Relaxed structures from a DFT study of these cases, among others:
- the (110) surface of VAl3 (I4/mmm)
- the (112) surface of VAl3 (I4/mmm)
- the (103) surface of VAl3 (I4/mmm)
- the (101) surface of VAl3 (I4/mmm)
- the (211) surface of VAl3 (I4/mmm)
- the (213) surface of VAl3 (I4/mmm)
- the (001) surface of VAl3 (I4/mmm)
- the (100) surface of VAl3 (I4/mmm)

They can include metastable forms and reference structures, such as a clean host or a free molecule. Learned potentials proposed many of the starting structures, and made any amorphous part.

A slab (27 Al and 8 V atoms), relaxed in rev-vdW-DF2 with the first 7 atoms held:
35
Lattice="4.9244 0 0 -3.4924 8.2743 0 0 0 26" pbc="T T F"
Al 0.752 0.722 11.024
V -0.278 7.718 11.383
Al 2.184 6.44 11.742
Al -0.278 5.162 12.1
Al 2.184 3.883 12.459
V -0.278 2.605 12.818
Al 2.184 1.326 13.177
Al 2.886 2.093 5.959
Al 0.341 0.811 6.282
Al -0.692 7.736 6.662
V 1.834 6.544 7.198
Al -0.692 5.203 7.286
Al 1.781 3.927 7.593
Al -0.664 2.657 8.163
V 1.806 1.39 8.539
Al 4.26 0.111 8.843
Al -1.661 7.105 9.242
Al 0.76 5.815 9.555
V -1.699 4.551 9.932
Al 0.781 3.283 10.277
Al 3.234 2.002 10.654
Al 4.626 0.047 13.547
Al -1.338 7.04 13.924
V 1.142 5.772 14.268
Al -1.316 4.508 14.646
Al 1.105 3.218 14.959
Al 3.6 1.937 15.358
V 1.13 0.659 15.661
Al 0.107 7.665 16.038
Al -2.339 6.396 16.607
Al 0.134 5.119 16.914
V 2.534 3.779 17.003
Al 0.135 2.586 17.539
Al 2.594 1.237 17.919
Al -3.443 8.231 18.242

A slab (30 Al and 10 V atoms), relaxed in rev-vdW-DF2 with the first 8 atoms held:
40
Lattice="3.7554 0 0 0 11.1894 0 0 0 26" pbc="T T F"
V 0 0.798 11.567
Al 0 3.596 11.567
Al 0 6.393 11.567
Al 0 9.19 11.567
Al 1.878 2.335 12.959
V 1.878 5.133 12.959
Al 1.878 7.93 12.959
Al 1.878 10.727 12.959
Al 0 3.14 5.786
Al 0 0.337 5.996
Al 0 8.698 5.963
V 0 5.792 6.142
Al 1.878 7.355 7.239
Al 1.878 4.481 7.263
Al 1.878 1.759 7.378
V 1.878 10.148 7.442
Al 0 0.498 8.778
V 0 3.297 8.784
Al 0 6.11 8.753
Al 0 8.866 8.752
Al 1.878 4.855 10.147
Al 1.878 2.042 10.163
V 1.878 7.643 10.19
Al 1.878 10.432 10.166
V 0 9.478 14.336
Al 0 1.076 14.379
Al 0 3.89 14.364
Al 0 6.688 14.361
V 1.878 2.634 15.742
Al 1.878 5.434 15.748
Al 1.878 8.255 15.774
Al 1.878 11.01 15.774
Al 0 4.172 17.148
V 0 6.973 17.084
Al 0 1.45 17.263
Al 0 9.765 17.288
V 1.877 0.14 18.385
Al 1.878 5.594 18.53
Al 1.878 8.423 18.563
Al 1.878 2.792 18.74

A slab (30 Al and 10 V atoms), relaxed in rev-vdW-DF2 with the first 8 atoms held:
40
Lattice="3.7554 0 0 0 11.1894 0 0 0 26" pbc="T T F"
V 0 0.798 11.567
Al 0 3.596 11.567
Al 0 6.393 11.567
Al 0 9.19 11.567
Al 1.878 2.335 12.959
V 1.878 5.133 12.959
Al 1.878 7.93 12.959
Al 1.878 10.727 12.959
Al 0 3.105 5.807
Al 0 0.345 5.99
Al 0 8.74 5.982
V 0 5.855 6.057
Al 1.878 4.495 7.255
Al 1.878 7.383 7.295
Al 1.878 1.777 7.378
V 1.878 10.155 7.439
Al 0 0.506 8.778
V 0 3.305 8.782
Al 0 6.108 8.769
Al 0 8.884 8.769
Al 1.878 4.855 10.144
Al 1.878 2.048 10.161
V 1.878 7.643 10.179
Al 1.878 10.44 10.17
V 0 9.478 14.347
Al 0 1.076 14.382
Al 0 3.884 14.365
Al 0 6.68 14.356
V 1.878 2.626 15.744
Al 1.878 5.425 15.749
Al 1.878 8.237 15.758
Al 1.878 11.012 15.757
Al 0 4.154 17.148
V 0 6.966 17.088
Al 0 9.738 17.232
Al 0 1.437 17.272
V 1.877 0.077 18.469
Al 1.878 5.586 18.536
Al 1.878 8.381 18.545
Al 1.878 2.827 18.719
